Relaxed structures from a DFT study of Ge on P's site at the P core of the 30° Shockley partial in InP (F-43m)

They can include metastable forms and reference structures, such as a clean host or a free molecule. Learned potentials proposed many of the starting structures, and made any amorphous part.

The defect in the dipole's cell (GeIn288P287, charge -1), relaxed in r2SCAN:
576
Lattice="22.3452 -20.4671 0.9988 21.172 20.4671 -0.9253 0 0 16.707" pbc="T T T"
P 13.005 9.792 -0.406
In 27.54 7.221 -0.255
P 27.52 9.777 -0.256
In 15.447 10.622 -0.275
In 29.91 10.641 -0.339
P 17.887 6.359 -0.229
P 25.136 6.377 -0.196
In 20.317 7.225 -0.19
Ge 20.284 9.784 -0.208
In 22.7 10.631 -0.203
P 15.471 13.19 -0.249
P 22.727 13.203 -0.161
In 17.904 14.032 -0.172
In 25.113 14.051 -0.197
In 25.211 3.825 -0.136
P 17.965 16.599 -0.077
P 25.141 16.606 -0.112
In 20.388 17.466 -0.055
In 15.854 0.434 0.033
In 22.941 0.412 0.022
P 13.518 -0.488 0.14
In 27.998 -2.979 0.234
In 13.546 -3.04 0.295
P 30.53 -7.228 0.391
P 32.977 -3.741 0.369
In 11.176 -6.571 0.487
In 32.953 -6.322 0.484
P 11.225 -4.054 0.497
P 8.739 -7.283 0.622
In 6.353 -2.998 0.741
In 35.42 -2.929 0.85
P 6.398 -0.435 0.876
In 4.061 0.468 0.997
P 42.964 -0.439 1.102
In 40.57 0.425 1.168
P 4.408 3.004 1.247
P 35.619 -0.394 1.28
In 6.86 3.834 1.306
P 6.921 6.39 1.421
In 35.925 3.886 1.519
P 9.977 -0.638 1.635
P 35.969 6.438 1.559
In 9.361 7.207 1.617
P 11.892 2.922 1.718
P 33.52 3.128 1.689
In 31.142 7.287 1.704
P 31.135 9.834 1.733
In 11.795 10.672 1.663
In 14.304 3.831 1.841
P 14.245 6.385 1.763
P 28.76 6.387 1.827
In 16.678 7.24 1.839
P 16.633 9.795 1.845
In 28.822 3.827 1.888
P 21.529 6.343 1.91
In 23.923 7.232 1.894
P 23.934 9.786 1.887
In 19.074 10.637 1.879
In 26.326 10.623 1.85
P 19.078 13.209 1.943
P 26.312 13.184 1.876
In 21.5 14.035 1.925
P 31.263 -0.454 1.977
P 19.184 2.969 1.951
P 26.424 2.969 1.956
In 21.605 3.809 1.98
P 21.566 16.601 2.032
In 23.974 17.467 2.002
P 24.175 -0.447 2.109
In 12.246 0.412 2.143
In 19.346 0.427 2.134
In 26.574 0.417 2.07
P 16.945 -0.431 2.185
P 19.53 -17.481 2.299
In 21.936 -16.62 2.251
P 22.006 -14.061 2.337
In 24.421 -13.212 2.342
In 21.996 -6.393 2.339
P 21.929 -3.839 2.263
In 17.102 -2.981 2.3
In 24.343 -2.995 2.269
In 33.508 0.66 2.332
In 17.199 -13.193 2.399
P 24.444 -10.653 2.372
P 17.203 -10.638 2.428
In 19.61 -9.794 2.377
In 26.865 -9.808 2.417
P 19.584 -7.238 2.359
P 26.857 -7.249 2.384
In 14.752 -6.405 2.45
P 14.709 -3.849 2.41
P 29.233 -3.839 2.356
In 31.654 -2.951 2.393
In 29.28 -6.396 2.459
In 9.964 -3.103 2.481
P 31.724 -10.684 2.561
In 12.377 -9.82 2.569
P 12.358 -7.269 2.611
P 34.165 -7.218 2.6
In 7.534 -6.436 2.72
In 36.605 -6.402 2.826
P 7.563 -3.882 2.779
In 7.827 0.432 2.807
P 36.66 -3.84 2.92
In 39.108 -3.008 3.016
P 2.976 -0.438 3.104
P 39.371 -0.456 3.237
In 0.586 0.434 3.163
In 36.981 0.374 3.349
P 8.136 2.932 3.379
P 37.098 2.96 3.572
In 10.594 3.728 3.745
P 10.583 6.31 3.729
In 34.772 7.268 3.665
In 32.377 3.986 3.806
P 32.344 6.515 3.795
In 13.002 7.216 3.831
P 12.986 9.788 3.78
In 29.935 10.657 3.837
P 17.891 6.38 3.946
In 27.554 7.236 3.919
P 27.543 9.792 3.928
In 15.413 10.636 3.906
P 15.451 13.203 3.934
P 15.529 2.974 3.967
P 30.034 2.967 3.963
In 17.959 3.827 4.021
In 25.217 3.825 4.039
P 25.152 6.379 3.977
In 20.316 7.233 3.975
P 20.277 9.787 3.991
In 22.695 10.622 3.963
P 22.711 13.188 4.009
In 25.118 14.044 3.975
In 17.876 14.059 4.016
In 30.121 0.388 4.105
P 22.822 2.954 4.073
P 17.938 16.617 4.122
P 25.19 16.61 4.061
In 20.364 17.463 4.126
P 27.731 -0.453 4.196
P 20.582 -0.441 4.207
In 15.663 0.431 4.235
In 22.98 0.41 4.193
P 23.131 -17.473 4.338
In 25.551 -16.613 4.343
In 20.721 -2.99 4.347
In 18.317 -16.629 4.396
P 25.628 -14.056 4.435
In 20.796 -13.21 4.43
P 23.208 -7.244 4.436
P 18.319 -3.841 4.381
P 25.565 -3.85 4.377
In 27.984 -2.994 4.418
P 13.223 -0.433 4.369
P 18.388 -14.065 4.474
In 28.053 -13.21 4.501
P 20.813 -10.65 4.463
P 28.089 -10.648 4.517
In 16.003 -9.799 4.527
In 23.226 -9.802 4.457
P 15.977 -7.248 4.521
In 18.379 -6.394 4.45
In 25.628 -6.404 4.461
P 32.99 -3.729 4.542
In 13.477 -2.984 4.477
P 13.605 -10.655 4.624
In 30.517 -9.796 4.628
P 30.533 -7.223 4.567
In 11.116 -6.359 4.674
In 32.955 -6.313 4.658
P 11.061 -3.767 4.691
P 8.737 -7.255 4.799
In 6.431 -3.001 4.909
In 35.459 -2.97 5.019
P 6.739 -0.44 4.999
In 4.293 0.426 5.139
In 33.595 0.653 5.13
P 42.883 -0.441 5.294
In 40.493 0.429 5.372
P 4.446 2.982 5.414
P 35.841 -0.469 5.483
In 6.883 3.817 5.464
P 6.931 6.379 5.585
In 35.951 3.896 5.677
P 35.978 6.445 5.741
In 9.363 7.207 5.786
In 11.783 10.676 5.843
P 11.843 2.89 5.925
P 33.565 3.104 5.862
P 14.232 6.365 5.944
In 31.139 7.297 5.903
P 31.137 9.841 5.917
In 14.278 3.802 6.03
In 28.814 3.831 6.031
P 28.759 6.389 6.001
In 16.664 7.224 6.021
P 16.644 9.784 5.998
In 26.31 10.616 6.016
P 19.192 2.978 6.125
P 26.419 2.968 6.131
In 21.607 3.824 6.143
P 21.527 6.375 6.077
In 23.938 7.221 6.065
P 23.904 9.777 6.057
In 19.075 10.625 6.063
P 19.088 13.189 6.094
P 26.298 13.173 6.058
In 21.506 14.036 6.102
P 31.47 -0.382 6.179
P 21.572 16.6 6.194
In 23.981 17.472 6.159
P 24.152 -0.454 6.305
P 16.97 -0.434 6.281
In 19.366 0.43 6.267
In 26.54 0.415 6.272
In 21.922 -16.617 6.431
P 21.926 -3.841 6.449
P 19.512 -17.478 6.476
P 21.999 -14.058 6.514
In 24.413 -13.201 6.52
P 24.444 -10.643 6.548
P 19.583 -7.237 6.544
In 21.995 -6.395 6.521
P 14.712 -3.855 6.536
P 29.259 -3.816 6.528
In 17.103 -2.985 6.455
In 24.341 -3 6.453
In 17.207 -13.189 6.575
P 17.206 -10.635 6.612
In 19.612 -9.792 6.557
In 26.866 -9.799 6.595
P 26.866 -7.239 6.56
In 14.76 -6.41 6.607
In 29.291 -6.379 6.635
In 31.682 -2.906 6.568
In 12.104 0.406 6.564
P 31.718 -10.686 6.738
In 12.381 -9.824 6.706
P 12.363 -7.275 6.701
P 34.155 -7.216 6.778
In 7.524 -6.454 6.907
In 9.926 -3.102 6.919
In 36.592 -6.399 7.018
P 7.528 -3.905 7
P 36.643 -3.84 7.13
In 39.081 -2.983 7.211
P 3.006 -0.43 7.192
In 7.682 0.446 7.233
In 0.61 0.434 7.28
P 39.309 -0.431 7.464
In 36.917 0.458 7.605
P 8.092 2.965 7.58
P 9.934 -0.628 7.745
P 37.098 3.013 7.762
In 34.762 7.281 7.841
In 10.563 3.748 7.942
P 10.575 6.326 7.907
P 12.999 9.794 7.947
In 32.365 3.903 7.953
P 32.355 6.457 7.962
In 12.999 7.222 8.01
In 29.909 10.641 8.014
P 15.558 2.98 8.142
P 30 2.999 8.128
P 17.896 6.393 8.126
In 27.548 7.217 8.098
P 20.286 9.782 8.147
P 27.517 9.774 8.098
In 15.433 10.632 8.078
P 15.463 13.196 8.105
In 30.179 0.452 8.21
P 22.813 2.965 8.244
In 17.973 3.844 8.197
In 25.219 3.819 8.218
P 25.143 6.373 8.158
In 20.32 7.229 8.162
In 22.699 10.623 8.152
P 22.695 13.182 8.192
In 17.89 14.045 8.182
In 25.101 14.028 8.157
P 25.129 16.587 8.242
P 27.786 -0.437 8.343
P 17.96 16.606 8.277
In 20.387 17.466 8.299
P 20.536 -0.432 8.392
In 15.862 0.448 8.387
In 22.942 0.414 8.376
P 23.138 -17.475 8.503
In 25.56 -16.616 8.501
In 20.704 -2.982 8.523
P 13.524 -0.477 8.493
In 18.329 -16.617 8.583
P 25.63 -14.059 8.6
In 20.799 -13.206 8.611
P 20.819 -10.647 8.641
In 23.232 -9.799 8.636
P 23.216 -7.243 8.612
In 18.365 -6.388 8.629
In 25.636 -6.399 8.637
P 18.296 -3.831 8.56
P 25.58 -3.845 8.552
In 13.549 -3.032 8.648
In 27.999 -2.981 8.588
P 18.393 -14.056 8.654
In 28.058 -13.223 8.668
P 28.084 -10.658 8.691
In 15.99 -9.793 8.706
P 15.958 -7.236 8.701
P 30.525 -7.228 8.745
P 32.972 -3.739 8.722
P 13.582 -10.629 8.801
In 30.508 -9.801 8.805
In 11.176 -6.568 8.84
In 32.946 -6.319 8.837
P 11.228 -4.051 8.85
P 8.738 -7.283 8.976
In 6.344 -3.01 9.095
In 35.413 -2.923 9.203
P 6.394 -0.445 9.229
In 4.059 0.466 9.35
P 42.962 -0.439 9.456
In 40.569 0.43 9.521
P 35.617 -0.39 9.633
P 4.407 3.002 9.601
In 6.859 3.832 9.659
P 6.92 6.389 9.774
In 35.924 3.888 9.874
P 35.969 6.44 9.914
P 9.978 -0.637 9.987
P 33.52 3.129 10.045
In 9.359 7.207 9.97
In 11.784 10.675 10.014
P 11.895 2.924 10.071
P 14.246 6.388 10.117
In 31.146 7.285 10.056
P 31.14 9.832 10.081
In 14.307 3.833 10.198
In 28.826 3.825 10.241
P 28.765 6.384 10.18
In 16.676 7.236 10.209
In 23.936 7.224 10.248
P 16.648 9.793 10.175
P 23.904 9.78 10.24
In 19.077 10.632 10.227
In 26.311 10.621 10.194
P 26.304 13.18 10.232
P 31.263 -0.453 10.333
P 19.185 2.978 10.307
P 26.429 2.967 10.31
In 21.6 3.825 10.322
P 21.525 6.377 10.26
P 19.085 13.194 10.272
In 21.503 14.037 10.294
In 26.577 0.414 10.423
P 21.564 16.6 10.384
In 23.974 17.463 10.357
P 24.179 -0.451 10.458
P 16.948 -0.425 10.538
In 12.247 0.414 10.497
In 19.349 0.431 10.487
In 21.937 -16.619 10.605
P 21.93 -3.84 10.615
In 24.345 -2.998 10.621
P 19.53 -17.477 10.653
P 22.005 -14.06 10.69
In 24.421 -13.211 10.696
P 24.443 -10.653 10.727
In 19.611 -9.793 10.73
P 26.856 -7.25 10.739
P 19.585 -7.238 10.712
In 21.997 -6.393 10.693
P 29.232 -3.839 10.711
In 17.104 -2.977 10.652
In 31.653 -2.95 10.749
In 33.506 0.663 10.688
In 17.2 -13.192 10.753
P 17.204 -10.638 10.782
In 26.863 -9.808 10.772
In 14.754 -6.402 10.802
In 29.279 -6.396 10.815
P 14.71 -3.846 10.763
In 9.962 -3.103 10.833
P 31.717 -10.685 10.912
In 12.381 -9.819 10.92
P 12.36 -7.268 10.963
P 34.159 -7.216 10.951
In 7.53 -6.439 11.073
P 7.56 -3.885 11.133
In 36.596 -6.395 11.18
In 7.825 0.428 11.159
P 36.655 -3.834 11.271
In 39.101 -2.997 11.367
P 2.975 -0.442 11.457
In 0.586 0.433 11.517
P 39.368 -0.448 11.589
In 36.977 0.378 11.703
P 8.135 2.929 11.731
P 37.097 2.963 11.926
In 34.772 7.269 12.02
In 10.592 3.727 12.098
P 10.582 6.31 12.08
P 12.986 9.788 12.117
In 32.377 3.987 12.161
P 32.344 6.516 12.15
In 13.001 7.215 12.188
In 15.412 10.636 12.25
In 29.936 10.657 12.18
P 15.529 2.974 12.323
P 30.034 2.968 12.318
P 17.891 6.38 12.308
P 25.152 6.378 12.334
In 27.554 7.235 12.269
P 20.277 9.788 12.301
P 27.543 9.791 12.262
In 22.695 10.622 12.342
P 15.451 13.204 12.277
In 25.118 14.043 12.338
P 22.821 2.953 12.407
In 17.959 3.827 12.383
In 25.216 3.824 12.389
In 20.315 7.233 12.352
P 22.712 13.188 12.371
In 17.876 14.059 12.359
P 25.19 16.61 12.417
In 22.98 0.409 12.537
In 30.121 0.389 12.461
P 17.937 16.617 12.459
In 20.363 17.463 12.483
P 27.731 -0.452 12.551
P 20.583 -0.442 12.559
In 15.663 0.431 12.59
P 23.131 -17.474 12.691
In 25.551 -16.613 12.696
P 18.319 -3.842 12.733
P 25.565 -3.85 12.731
In 20.721 -2.99 12.699
P 13.223 -0.433 12.722
In 18.316 -16.627 12.751
P 18.388 -14.064 12.828
P 25.628 -14.056 12.788
In 20.796 -13.209 12.785
P 20.813 -10.649 12.818
In 23.226 -9.801 12.812
P 23.208 -7.244 12.79
In 18.379 -6.395 12.803
In 25.629 -6.404 12.816
In 13.477 -2.984 12.83
In 27.984 -2.994 12.773
In 28.053 -13.21 12.855
P 28.089 -10.648 12.871
In 16.003 -9.799 12.881
P 15.977 -7.247 12.873
P 30.533 -7.223 12.922
P 32.99 -3.729 12.897
P 13.605 -10.655 12.977
In 30.517 -9.796 12.984
In 11.116 -6.359 13.025
In 32.955 -6.313 13.014
P 11.06 -3.766 13.043
P 8.737 -7.256 13.15
In 6.431 -3.002 13.263
In 35.459 -2.97 13.375
P 6.739 -0.44 13.353
In 4.293 0.426 13.492
In 33.593 0.654 13.486
P 42.882 -0.441 13.646
In 40.492 0.429 13.725
P 35.84 -0.469 13.837
P 4.446 2.982 13.766
In 6.884 3.817 13.816
P 6.933 6.38 13.937
In 35.951 3.896 14.033
P 35.977 6.445 14.096
In 9.365 7.207 14.139
P 33.564 3.105 14.218
In 11.795 10.673 14.195
P 11.839 2.887 14.277
P 14.23 6.362 14.296
In 31.135 7.298 14.256
P 16.625 9.785 14.326
P 31.132 9.842 14.266
In 14.273 3.799 14.385
In 28.81 3.833 14.384
P 21.53 6.344 14.427
P 28.754 6.392 14.355
In 16.664 7.227 14.389
In 23.925 7.23 14.419
P 23.935 9.784 14.408
In 19.065 10.624 14.408
In 26.326 10.616 14.358
P 19.081 13.201 14.423
P 26.306 13.175 14.414
P 31.469 -0.382 14.535
P 19.191 2.969 14.48
P 26.415 2.97 14.485
In 21.609 3.809 14.486
In 21.501 14.032 14.472
P 21.573 16.6 14.547
In 23.98 17.475 14.514
P 16.968 -0.441 14.634
In 19.363 0.424 14.62
In 26.537 0.418 14.625
P 24.149 -0.451 14.654
P 19.513 -17.478 14.83
In 21.922 -16.617 14.784
P 21.925 -3.841 14.802
In 17.102 -2.99 14.808
In 24.339 -2.998 14.805
P 22 -14.058 14.867
In 17.206 -13.189 14.93
In 24.414 -13.201 14.874
P 24.445 -10.643 14.902
In 19.611 -9.792 14.912
P 19.582 -7.237 14.897
P 26.867 -7.238 14.915
In 21.994 -6.395 14.875
P 14.71 -3.858 14.889
P 29.26 -3.816 14.883
In 31.683 -2.906 14.924
In 12.103 0.404 14.918
P 17.204 -10.635 14.966
In 26.868 -9.798 14.951
In 14.758 -6.413 14.96
In 29.292 -6.378 14.99
P 31.726 -10.686 15.089
In 12.377 -9.825 15.057
P 12.361 -7.276 15.053
P 34.162 -7.218 15.13
In 7.528 -6.451 15.259
In 9.928 -3.101 15.272
In 36.602 -6.406 15.373
P 7.531 -3.902 15.353
P 36.647 -3.845 15.481
P 3.006 -0.426 15.545
In 39.088 -2.993 15.563
In 0.609 0.435 15.633
In 7.683 0.45 15.585
P 39.311 -0.438 15.816
P 8.092 2.969 15.933
In 36.919 0.453 15.959
P 9.932 -0.627 16.099
P 37.099 3.01 16.116
In 34.759 7.281 16.196
In 10.563 3.748 16.295
In 32.362 3.904 16.308
P 10.575 6.325 16.26
P 32.351 6.459 16.316
In 13.001 7.22 16.364
P 15.542 2.959 16.494
P 29.996 3.002 16.482
In 17.955 3.826 16.549
In 30.176 0.454 16.564
P 22.81 2.959 16.597
P 20.535 -0.436 16.746
P 27.783 -0.435 16.697
P 23.139 -17.474 16.856
In 18.329 -16.619 16.937
In 25.561 -16.615 16.854
P 18.295 -3.834 16.913
P 25.578 -3.841 16.906
In 20.702 -2.985 16.877
P 18.393 -14.058 17.008
P 25.632 -14.058 16.953
In 20.799 -13.206 16.965
In 28.061 -13.222 17.021
P 28.09 -10.657 17.044
P 20.819 -10.647 16.994
In 23.232 -9.798 16.99
P 23.216 -7.242 16.966
In 18.364 -6.39 16.982
In 25.635 -6.396 16.991
In 15.986 -9.795 17.059
P 15.956 -7.238 17.055
P 13.577 -10.628 17.155
In 30.517 -9.802 17.158
